Relaxed structures from a DFT study of MgCp2 adsorbed on TiN(111), with a full layer of O in the places of the next N

They can include metastable forms and reference structures, such as a clean host or a free molecule. Learned potentials proposed many of the starting structures, and made any amorphous part.

A slab (C10H10MgN36O24Ti48), relaxed in r2SCAN+rVV10 with the first 48 atoms held:
129
Lattice="10.3475 0 0 -5.1737 8.9612 0 0 0 30" pbc="T T F"
O 1.725 0 5
O 6.898 0 5
O -0.862 1.494 5
O 4.311 1.494 5
O 1.725 2.987 5
O 6.898 2.987 5
O -0.862 4.481 5
O 4.311 4.481 5
O -3.449 5.974 5
O 1.725 5.974 5
O -0.862 7.468 5
O 4.311 7.468 5
Ti 3.449 0 5.95
Ti 8.623 0 5.95
Ti 0.862 1.494 5.95
Ti 6.036 1.494 5.95
Ti -1.725 2.987 5.95
Ti 3.449 2.987 5.95
Ti 0.862 4.481 5.95
Ti 6.036 4.481 5.95
Ti -1.725 5.974 5.95
Ti 3.449 5.974 5.95
Ti -4.311 7.468 5.95
Ti 0.862 7.468 5.95
N 0 0 7.17
N 5.174 0 7.17
N 2.587 1.494 7.17
N 7.761 1.494 7.17
N 0 2.987 7.17
N 5.174 2.987 7.17
N -2.587 4.481 7.17
N 2.587 4.481 7.17
N 0 5.974 7.17
N 5.174 5.974 7.17
N -2.587 7.468 7.17
N 2.587 7.468 7.17
Ti 1.725 0 8.389
Ti 6.898 0 8.389
Ti -0.862 1.494 8.389
Ti 4.311 1.494 8.389
Ti 1.725 2.987 8.389
Ti 6.898 2.987 8.389
Ti -0.862 4.481 8.389
Ti 4.311 4.481 8.389
Ti -3.449 5.974 8.389
Ti 1.725 5.974 8.389
Ti -0.862 7.468 8.389
Ti 4.311 7.468 8.389
N 3.45 0.002 9.609
N 8.624 0 9.61
N 0.864 1.495 9.609
N 6.037 1.494 9.609
N -1.723 2.988 9.608
N 3.451 2.99 9.609
N 0.862 4.482 9.608
N 6.037 4.482 9.611
N -1.725 5.976 9.61
N 3.45 5.976 9.611
N -4.311 7.469 9.61
N 0.862 7.469 9.608
Ti 0.002 0.003 10.819
Ti 5.175 0.001 10.822
Ti 2.59 1.498 10.818
Ti 7.763 1.496 10.819
Ti 0 2.99 10.822
Ti 5.174 2.988 10.819
Ti -2.583 4.48 10.818
Ti 2.586 4.481 10.818
Ti 0.002 5.977 10.82
Ti 5.177 5.978 10.821
Ti -2.585 7.472 10.819
Ti 2.584 7.472 10.817
N 6.9 0.002 12.057
N -0.862 1.496 12.057
N 4.312 1.497 12.057
N 1.727 2.989 12.057
N 6.898 2.992 12.059
N -0.861 4.482 12.057
N 4.313 4.482 12.058
N -3.45 5.978 12.061
N 1.728 5.977 12.059
N -0.86 7.47 12.057
N 4.315 7.47 12.06
N -3.45 8.959 12.061
Ti 3.46 0.016 13.296
Ti 8.627 0.013 13.292
Ti 0.871 1.51 13.292
Ti 6.045 1.501 13.293
Ti -1.714 2.994 13.3
Ti 3.455 2.997 13.3
Ti 0.864 4.492 13.297
Ti 6.048 4.485 13.318
Ti -1.714 5.984 13.287
Ti 3.446 5.986 13.31
Ti -4.301 7.484 13.338
Ti 0.864 7.48 13.301
O 0 0.004 14.229
O 5.175 0.001 14.233
O 2.588 1.495 14.232
O 7.762 1.495 14.232
O 0.001 2.988 14.233
O 5.174 2.987 14.23
O -2.584 4.479 14.229
O 2.587 4.481 14.23
O 0.001 5.976 14.232
O 5.173 5.974 14.197
O -2.583 7.471 14.229
O 2.585 7.47 14.229
H -4.066 8.17 16.923
H -2.767 5.815 16.963
C 6.509 5.95 17.005
C 4.431 6.926 17.03
C 5.824 7.193 16.983
H 3.642 7.663 17.007
H 5.745 3.855 17.073
C 5.541 4.916 17.065
H 3.311 4.995 17.102
C 4.255 5.519 17.081
Mg 5.365 6.167 19.021
C -4.033 7.053 20.944
H -3.236 7.781 20.907
H -2.934 5.111 20.992
C 5.184 5.059 21.049
C 6.474 5.644 20.989
C 4.227 6.106 21.042
C 4.926 7.338 20.977
H 4.48 8.322 20.97
H 4.968 4.002 21.108
H 3.155 5.986 21.094

A slab (C10H10MgN36O24Ti48), relaxed in r2SCAN+rVV10 with the first 48 atoms held:
129
Lattice="10.3475 0 0 -5.1737 8.9612 0 0 0 30" pbc="T T F"
O 1.725 0 5
O 6.898 0 5
O -0.862 1.494 5
O 4.311 1.494 5
O 1.725 2.987 5
O 6.898 2.987 5
O -0.862 4.481 5
O 4.311 4.481 5
O -3.449 5.974 5
O 1.725 5.974 5
O -0.862 7.468 5
O 4.311 7.468 5
Ti 3.449 0 5.95
Ti 8.623 0 5.95
Ti 0.862 1.494 5.95
Ti 6.036 1.494 5.95
Ti -1.725 2.987 5.95
Ti 3.449 2.987 5.95
Ti 0.862 4.481 5.95
Ti 6.036 4.481 5.95
Ti -1.725 5.974 5.95
Ti 3.449 5.974 5.95
Ti -4.311 7.468 5.95
Ti 0.862 7.468 5.95
N 0 0 7.17
N 5.174 0 7.17
N 2.587 1.494 7.17
N 7.761 1.494 7.17
N 0 2.987 7.17
N 5.174 2.987 7.17
N -2.587 4.481 7.17
N 2.587 4.481 7.17
N 0 5.974 7.17
N 5.174 5.974 7.17
N -2.587 7.468 7.17
N 2.587 7.468 7.17
Ti 1.725 0 8.389
Ti 6.898 0 8.389
Ti -0.862 1.494 8.389
Ti 4.311 1.494 8.389
Ti 1.725 2.987 8.389
Ti 6.898 2.987 8.389
Ti -0.862 4.481 8.389
Ti 4.311 4.481 8.389
Ti -3.449 5.974 8.389
Ti 1.725 5.974 8.389
Ti -0.862 7.468 8.389
Ti 4.311 7.468 8.389
N 8.631 0.015 9.594
N 0.862 1.5 9.615
N 6.036 1.496 9.619
N -1.719 2.99 9.614
N 3.447 2.992 9.614
N 0.863 4.482 9.605
N 6.02 4.481 9.595
N -1.72 5.975 9.614
N 3.444 5.971 9.616
N -4.31 7.47 9.619
N 0.862 7.463 9.616
N -1.717 8.948 9.595
Ti -0.012 0.025 10.833
Ti 2.611 1.456 10.785
Ti 7.787 1.497 10.832
Ti 5.163 3.009 10.838
Ti 7.715 4.482 10.784
Ti 5.162 5.956 10.829
Ti -2.564 7.47 10.838
Ti 2.611 7.511 10.782
Ti -0.011 8.943 10.829
Ti 0.028 3.036 10.879
Ti 2.536 4.485 10.874
Ti 0.029 5.932 10.874
N 1.755 2.941 12.011
N -0.918 4.484 12.01
N 1.753 6.025 12.012
N 6.91 0.007 12.059
N 4.311 1.484 12.065
N 9.484 1.493 12.059
N 6.889 2.996 12.061
N 4.316 4.483 12.059
N 6.889 5.97 12.064
N -0.864 7.474 12.057
N 4.31 7.482 12.059
N -3.438 8.958 12.062
Ti 0.886 1.53 13.201
Ti -1.706 3.027 13.2
Ti 3.413 2.994 13.206
Ti -1.702 5.947 13.202
Ti 3.414 5.984 13.202
Ti 0.886 7.444 13.2
Ti 6.035 1.51 13.321
Ti -4.299 7.476 13.322
Ti 3.456 0.02 13.371
Ti 8.625 0.005 13.38
Ti 6.049 4.497 13.369
O 5.172 0.003 14.239
O 7.759 1.486 14.243
O 5.178 2.992 14.24
O 5.176 5.975 14.24
O -2.587 7.474 14.24
O 5.166 8.956 14.243
O 2.583 1.496 14.26
O 0.006 2.999 14.342
O -2.584 4.481 14.259
O 2.577 4.484 14.345
O 0.005 5.97 14.342
O 2.587 7.471 14.257
Ti 0.861 4.485 14.935
H 1.514 2.302 17.039
H -1.036 3.18 17.02
H -0.99 5.869 17.014
H 1.587 6.66 17.023
C 1.198 3.332 17.119
C -0.155 3.799 17.108
C 2.053 4.472 17.12
H 3.131 4.453 17.051
C -0.131 5.22 17.103
C 1.237 5.641 17.113
Mg 0.824 4.5 19.121
H 0.551 2.233 21.093
C 0.676 3.306 21.077
H 2.894 3.551 21.097
C 1.913 4.001 21.08
H -1.427 4.055 21.083
C -0.368 4.267 21.072
C 1.633 5.393 21.076
C 0.224 5.557 21.071
H 2.365 6.187 21.09
H -0.306 6.498 21.081

A slab (C10H10MgN36O24Ti48), relaxed in r2SCAN+rVV10 with the first 48 atoms held:
129
Lattice="10.3475 0 0 -5.1737 8.9612 0 0 0 30" pbc="T T F"
O 1.725 0 5
O 6.898 0 5
O -0.862 1.494 5
O 4.311 1.494 5
O 1.725 2.987 5
O 6.898 2.987 5
O -0.862 4.481 5
O 4.311 4.481 5
O -3.449 5.974 5
O 1.725 5.974 5
O -0.862 7.468 5
O 4.311 7.468 5
Ti 3.449 0 5.95
Ti 8.623 0 5.95
Ti 0.862 1.494 5.95
Ti 6.036 1.494 5.95
Ti -1.725 2.987 5.95
Ti 3.449 2.987 5.95
Ti 0.862 4.481 5.95
Ti 6.036 4.481 5.95
Ti -1.725 5.974 5.95
Ti 3.449 5.974 5.95
Ti -4.311 7.468 5.95
Ti 0.862 7.468 5.95
N 0 0 7.17
N 5.174 0 7.17
N 2.587 1.494 7.17
N 7.761 1.494 7.17
N 0 2.987 7.17
N 5.174 2.987 7.17
N -2.587 4.481 7.17
N 2.587 4.481 7.17
N 0 5.974 7.17
N 5.174 5.974 7.17
N -2.587 7.468 7.17
N 2.587 7.468 7.17
Ti 1.725 0 8.389
Ti 6.898 0 8.389
Ti -0.862 1.494 8.389
Ti 4.311 1.494 8.389
Ti 1.725 2.987 8.389
Ti 6.898 2.987 8.389
Ti -0.862 4.481 8.389
Ti 4.311 4.481 8.389
Ti -3.449 5.974 8.389
Ti 1.725 5.974 8.389
Ti -0.862 7.468 8.389
Ti 4.311 7.468 8.389
N 3.45 0.002 9.61
N 8.624 0.002 9.61
N 0.863 1.495 9.61
N 6.037 1.495 9.61
N -1.724 2.988 9.608
N 3.449 2.989 9.608
N 0.863 4.482 9.61
N 6.036 4.482 9.61
N -1.724 5.976 9.609
N 3.45 5.976 9.61
N -4.311 7.469 9.607
N 0.864 7.469 9.608
Ti 0.003 0 10.82
Ti 5.177 0 10.82
Ti 2.589 1.498 10.819
Ti 7.763 1.498 10.822
Ti -0.002 2.989 10.818
Ti 5.172 2.989 10.818
Ti -2.584 4.481 10.819
Ti 2.59 4.481 10.822
Ti 0.002 5.98 10.82
Ti 5.176 5.98 10.82
Ti -2.588 7.47 10.821
Ti 2.586 7.47 10.822
N 1.724 0.001 12.057
N 6.899 0.002 12.06
N -0.863 1.497 12.059
N 4.312 1.498 12.058
N 1.728 2.99 12.058
N 6.901 2.988 12.058
N -0.861 4.481 12.059
N 4.311 4.481 12.059
N -3.449 5.978 12.056
N 1.725 5.977 12.06
N -0.859 7.47 12.058
N 4.313 7.469 12.06
Ti 3.452 0.008 13.288
Ti 8.63 0.009 13.298
Ti 0.869 1.506 13.29
Ti 6.043 1.503 13.301
Ti -1.718 3 13.318
Ti 3.456 2.998 13.32
Ti 0.868 4.494 13.298
Ti 6.042 4.491 13.286
Ti -1.721 5.989 13.291
Ti 3.457 5.987 13.3
Ti -4.305 7.479 13.307
Ti 0.868 7.479 13.307
O 0.002 0.002 14.232
O 5.173 0.002 14.232
O 2.589 1.496 14.225
O 7.762 1.497 14.23
O -0.001 2.988 14.23
O 5.172 2.986 14.23
O -2.586 4.481 14.224
O 2.588 4.48 14.23
O 0 5.976 14.232
O 5.177 5.975 14.232
O -2.588 7.468 14.235
O 2.587 7.468 14.232
H 1.262 0.508 16.417
H -1.182 5.372 16.445
H 6.467 5.381 16.417
H 3.96 0.563 16.452
C 1.89 0.48 17.295
C 3.31 0.505 17.312
C -1.831 5.417 17.308
C 7.097 5.417 17.293
Mg -2.552 7.434 18.2
C 1.437 0.428 18.637
C 6.646 5.458 18.637
C 3.731 0.466 18.666
C -1.407 5.459 18.66
H 0.405 0.412 18.956
H 4.754 0.489 19.012
H -0.383 5.454 19.003
H 5.615 5.455 18.959
C 2.574 0.42 19.485
C -2.563 5.484 19.482
H 2.561 0.394 20.565
H -2.574 5.507 20.562

A slab (C10H10MgN36O24Ti48), relaxed in r2SCAN+rVV10 with the first 48 atoms held:
129
Lattice="10.3475 0 0 -5.1737 8.9612 0 0 0 30" pbc="T T F"
O 1.725 0 5
O 6.898 0 5
O -0.862 1.494 5
O 4.311 1.494 5
O 1.725 2.987 5
O 6.898 2.987 5
O -0.862 4.481 5
O 4.311 4.481 5
O -3.449 5.974 5
O 1.725 5.974 5
O -0.862 7.468 5
O 4.311 7.468 5
Ti 3.449 0 5.95
Ti 8.623 0 5.95
Ti 0.862 1.494 5.95
Ti 6.036 1.494 5.95
Ti -1.725 2.987 5.95
Ti 3.449 2.987 5.95
Ti 0.862 4.481 5.95
Ti 6.036 4.481 5.95
Ti -1.725 5.974 5.95
Ti 3.449 5.974 5.95
Ti -4.311 7.468 5.95
Ti 0.862 7.468 5.95
N 0 0 7.17
N 5.174 0 7.17
N 2.587 1.494 7.17
N 7.761 1.494 7.17
N 0 2.987 7.17
N 5.174 2.987 7.17
N -2.587 4.481 7.17
N 2.587 4.481 7.17
N 0 5.974 7.17
N 5.174 5.974 7.17
N -2.587 7.468 7.17
N 2.587 7.468 7.17
Ti 1.725 0 8.389
Ti 6.898 0 8.389
Ti -0.862 1.494 8.389
Ti 4.311 1.494 8.389
Ti 1.725 2.987 8.389
Ti 6.898 2.987 8.389
Ti -0.862 4.481 8.389
Ti 4.311 4.481 8.389
Ti -3.449 5.974 8.389
Ti 1.725 5.974 8.389
Ti -0.862 7.468 8.389
Ti 4.311 7.468 8.389
N 3.45 0.002 9.609
N 8.623 0.001 9.609
N 0.863 1.495 9.609
N 6.037 1.495 9.61
N -1.724 2.988 9.609
N 3.451 2.989 9.61
N 0.863 4.482 9.608
N 6.037 4.482 9.609
N -1.724 5.976 9.61
N 3.45 5.976 9.61
N -4.311 7.469 9.61
N 0.863 7.469 9.611
Ti -0.001 0.003 10.82
Ti 5.174 0.003 10.821
Ti 2.588 1.495 10.819
Ti 7.763 1.494 10.82
Ti 0.003 2.99 10.822
Ti 5.177 2.991 10.819
Ti -2.587 4.484 10.82
Ti 2.586 4.484 10.819
Ti 0.002 5.974 10.82
Ti 5.176 5.975 10.821
Ti -2.584 7.471 10.819
Ti 2.59 7.47 10.821
N 1.728 0.001 12.058
N 6.9 0.002 12.059
N -0.861 1.494 12.058
N 4.314 1.494 12.058
N 1.726 2.99 12.056
N 6.898 2.99 12.059
N -0.86 4.484 12.057
N 4.315 4.484 12.059
N -3.449 5.975 12.059
N 1.726 5.976 12.06
N -0.861 7.471 12.059
N 4.312 7.47 12.059
Ti 3.456 0.013 13.314
Ti 8.631 0.013 13.304
Ti 0.867 1.509 13.295
Ti 6.044 1.506 13.303
Ti -1.714 2.999 13.288
Ti 3.457 2.998 13.286
Ti 0.87 4.491 13.304
Ti 6.045 4.492 13.315
Ti -1.719 5.986 13.296
Ti 3.455 5.985 13.304
Ti -4.305 7.48 13.298
Ti 0.871 7.478 13.3
O 0.002 0.001 14.233
O 5.174 0.001 14.229
O 2.588 1.493 14.223
O 7.761 1.494 14.232
O 0.002 2.989 14.235
O 5.175 2.989 14.23
O -2.586 4.482 14.227
O 2.588 4.48 14.232
O 0 5.974 14.232
O 5.175 5.974 14.23
O -2.585 7.471 14.23
O 2.588 7.469 14.231
H -0.896 4.984 16.42
H 1.326 0.604 16.451
H 8.074 2.664 16.451
H 2.659 2.95 16.465
C 1.597 1.18 17.323
C 2.302 2.413 17.331
C 8.438 3.203 17.313
C -1.187 4.425 17.297
Mg 0.191 2.799 18.215
C -0.926 4.796 18.641
C 1.332 0.819 18.669
C 2.472 2.811 18.682
C 8.254 2.82 18.666
H 7.727 1.942 19.009
H 2.982 3.701 19.02
H -0.406 5.686 18.963
H -4.349 8.884 18.996
C 1.873 1.826 19.508
C -1.486 3.805 19.487
H 1.845 1.835 20.588
H -1.465 3.806 20.567

A slab (C10H10MgN36O24Ti48), relaxed in rev-vdW-DF2 with the first 48 atoms held:
129
Lattice="10.362 0 0 -5.181 8.9737 0 0 0 30.042" pbc="T T F"
O 1.727 0 5.007
O 6.908 0 5.007
O -0.863 1.496 5.007
O 4.317 1.496 5.007
O 1.727 2.991 5.007
O 6.908 2.991 5.007
O -0.863 4.487 5.007
O 4.317 4.487 5.007
O -3.454 5.982 5.007
O 1.727 5.982 5.007
O -0.863 7.479 5.007
O 4.317 7.479 5.007
Ti 3.454 0 5.958
Ti 8.635 0 5.958
Ti 0.863 1.496 5.958
Ti 6.045 1.496 5.958
Ti -1.727 2.991 5.958
Ti 3.454 2.991 5.958
Ti 0.863 4.487 5.958
Ti 6.045 4.487 5.958
Ti -1.727 5.982 5.958
Ti 3.454 5.982 5.958
Ti -4.317 7.479 5.958
Ti 0.863 7.479 5.958
N 0 0 7.18
N 5.181 0 7.18
N 2.591 1.496 7.18
N 7.772 1.496 7.18
N 0 2.991 7.18
N 5.181 2.991 7.18
N -2.591 4.487 7.18
N 2.591 4.487 7.18
N 0 5.982 7.18
N 5.181 5.982 7.18
N -2.591 7.479 7.18
N 2.591 7.479 7.18
Ti 1.727 0 8.401
Ti 6.908 0 8.401
Ti -0.863 1.496 8.401
Ti 4.317 1.496 8.401
Ti 1.727 2.991 8.401
Ti 6.908 2.991 8.401
Ti -0.863 4.487 8.401
Ti 4.317 4.487 8.401
Ti -3.454 5.982 8.401
Ti 1.727 5.982 8.401
Ti -0.863 7.479 8.401
Ti 4.317 7.479 8.401
N 3.455 0.002 9.621
N 8.637 0.001 9.622
N 0.865 1.497 9.622
N 6.046 1.497 9.622
N -1.725 2.992 9.621
N 3.455 2.994 9.622
N 0.864 4.488 9.621
N 6.046 4.488 9.623
N -1.727 5.984 9.623
N 3.455 5.984 9.623
N -4.316 7.48 9.623
N 0.864 7.48 9.621
Ti 0.002 0.004 10.834
Ti 5.183 0.002 10.836
Ti 2.594 1.499 10.834
Ti 7.775 1.498 10.833
Ti 0.002 2.995 10.837
Ti 5.183 2.993 10.834
Ti -2.587 4.487 10.832
Ti 2.59 4.488 10.833
Ti 0.004 5.986 10.834
Ti 5.185 5.986 10.836
Ti -2.587 7.483 10.833
Ti 2.59 7.483 10.834
N 1.728 0 12.074
N 6.91 0.002 12.072
N -0.862 1.498 12.071
N 4.319 1.498 12.071
N 1.729 2.994 12.072
N 6.908 2.996 12.073
N -0.861 4.489 12.07
N 4.321 4.488 12.072
N -3.454 5.984 12.073
N 1.729 5.985 12.073
N -0.861 7.481 12.07
N 4.321 7.481 12.073
Ti 3.462 0.014 13.315
Ti 8.639 0.011 13.312
Ti 0.872 1.51 13.31
Ti 6.053 1.501 13.309
Ti -1.717 2.997 13.314
Ti 3.459 3.001 13.314
Ti 0.866 4.498 13.316
Ti 6.053 4.493 13.338
Ti -1.719 5.992 13.302
Ti 3.451 5.993 13.319
Ti -4.309 7.493 13.337
Ti 0.866 7.488 13.317
O 5.181 5.984 14.226
O 0 0.004 14.256
O 5.181 0.001 14.26
O 2.592 1.497 14.259
O 7.772 1.498 14.259
O 0.001 2.993 14.26
O 5.182 2.99 14.256
O -2.585 4.486 14.253
O 2.591 4.487 14.257
O 0 5.984 14.259
O -2.586 7.481 14.253
O 2.59 7.481 14.257
H -2.648 6.101 16.93
H 6.255 3.826 16.989
C 5.862 4.84 17.038
C 6.63 6.038 17.008
H -4.357 8.193 17.028
H 3.642 4.514 17.121
C 4.485 5.202 17.112
C 4.405 6.623 17.124
C 5.731 7.14 17.06
H 3.49 7.212 17.143
Mg 5.528 5.955 19.063
H 7.468 4.539 20.945
C 6.606 5.202 20.987
C -3.716 6.625 20.995
H -2.82 7.24 20.96
H 4.881 3.774 21.095
C 5.244 4.799 21.066
C 4.44 5.973 21.123
C 5.307 7.101 21.079
H 5.001 8.144 21.12
H 3.356 6.002 21.203

A slab (C10H10MgN36O24Ti48), relaxed in vdW-DF2 with the first 48 atoms held:
129
Lattice="10.6041 0 0 -5.3021 9.1834 0 0 0 30.744" pbc="T T F"
O 1.768 0 5.124
O 7.069 0 5.124
O -0.883 1.531 5.124
O 4.418 1.531 5.124
O 1.768 3.061 5.124
O 7.069 3.061 5.124
O -0.883 4.592 5.124
O 4.418 4.592 5.124
O -3.535 6.122 5.124
O 1.768 6.122 5.124
O -0.883 7.653 5.124
O 4.418 7.653 5.124
Ti 3.534 0 6.098
Ti 8.837 0 6.098
Ti 0.883 1.531 6.098
Ti 6.186 1.531 6.098
Ti -1.768 3.061 6.098
Ti 3.534 3.061 6.098
Ti 0.883 4.592 6.098
Ti 6.186 4.592 6.098
Ti -1.768 6.122 6.098
Ti 3.534 6.122 6.098
Ti -4.418 7.653 6.098
Ti 0.883 7.653 6.098
N 0 0 7.348
N 5.302 0 7.348
N 2.651 1.531 7.348
N 7.953 1.531 7.348
N 0 3.061 7.348
N 5.302 3.061 7.348
N -2.651 4.592 7.348
N 2.651 4.592 7.348
N 0 6.122 7.348
N 5.302 6.122 7.348
N -2.651 7.653 7.348
N 2.651 7.653 7.348
Ti 1.768 0 8.597
Ti 7.069 0 8.597
Ti -0.883 1.531 8.597
Ti 4.418 1.531 8.597
Ti 1.768 3.061 8.597
Ti 7.069 3.061 8.597
Ti -0.883 4.592 8.597
Ti 4.418 4.592 8.597
Ti -3.535 6.122 8.597
Ti 1.768 6.122 8.597
Ti -0.883 7.653 8.597
Ti 4.418 7.653 8.597
N 3.536 0.003 9.831
N 8.838 0.001 9.831
N 0.883 4.593 9.831
N 6.186 4.593 9.834
N 0.885 1.532 9.851
N 6.186 1.533 9.853
N -1.766 3.062 9.853
N 3.536 3.063 9.853
N -1.768 6.124 9.853
N 3.535 6.124 9.853
N -4.417 7.654 9.853
N 0.884 7.654 9.851
Ti 5.273 0.003 11.089
Ti 10.575 0.006 11.088
Ti 2.667 1.507 11.088
Ti 7.971 1.507 11.086
Ti 0.018 3.09 11.093
Ti 5.32 3.092 11.095
Ti 2.621 4.594 11.085
Ti 7.924 4.594 11.091
Ti 0.017 6.099 11.088
Ti 5.32 6.098 11.092
Ti -2.632 7.684 11.088
Ti 2.665 7.684 11.091
N 7.083 0.003 12.35
N 1.762 3.074 12.349
N -0.868 4.594 12.35
N -0.888 7.666 12.349
N 4.412 7.668 12.349
N 1.781 0.002 12.35
N 4.412 1.52 12.352
N 9.715 1.522 12.352
N 7.062 3.078 12.356
N 4.433 4.592 12.352
N 1.762 6.113 12.352
N 7.065 6.112 12.355
Ti 0.887 1.541 13.571
Ti 6.193 1.533 13.564
Ti -1.758 3.062 13.564
Ti 3.535 3.07 13.562
Ti -1.763 6.136 13.562
Ti 3.531 6.13 13.568
Ti -4.407 7.665 13.57
Ti 0.889 7.66 13.571
Ti 3.542 0.014 13.778
Ti 8.844 0.007 13.775
Ti 0.885 4.603 13.777
Ti 6.193 4.597 13.835
O 5.306 6.119 14.542
O 5.288 0 14.574
O 10.591 0.002 14.573
O 2.658 1.519 14.575
O 7.961 1.519 14.572
O 0.011 3.078 14.573
O 5.309 3.069 14.572
O 2.636 4.592 14.57
O 7.949 4.591 14.573
O 0.007 6.112 14.574
O -2.64 7.671 14.569
O 2.659 7.67 14.571
H 6.581 3.901 17.383
H 3.902 4.23 17.426
C 6.058 4.844 17.438
H -2.884 6.348 17.428
C 4.638 5.018 17.471
C 6.662 6.14 17.471
C 4.367 6.418 17.518
H 3.389 6.876 17.511
C 5.619 7.111 17.518
H 5.75 8.183 17.511
Mg 5.5 5.845 19.509
H 5.882 3.504 21.456
C 5.721 4.57 21.479
C 4.454 5.226 21.529
H -2.801 5.396 21.487
C 6.738 5.573 21.495
H 3.49 4.742 21.552
C 4.687 6.634 21.576
C 6.099 6.848 21.555
H 3.931 7.401 21.642
H -4.008 7.805 21.601
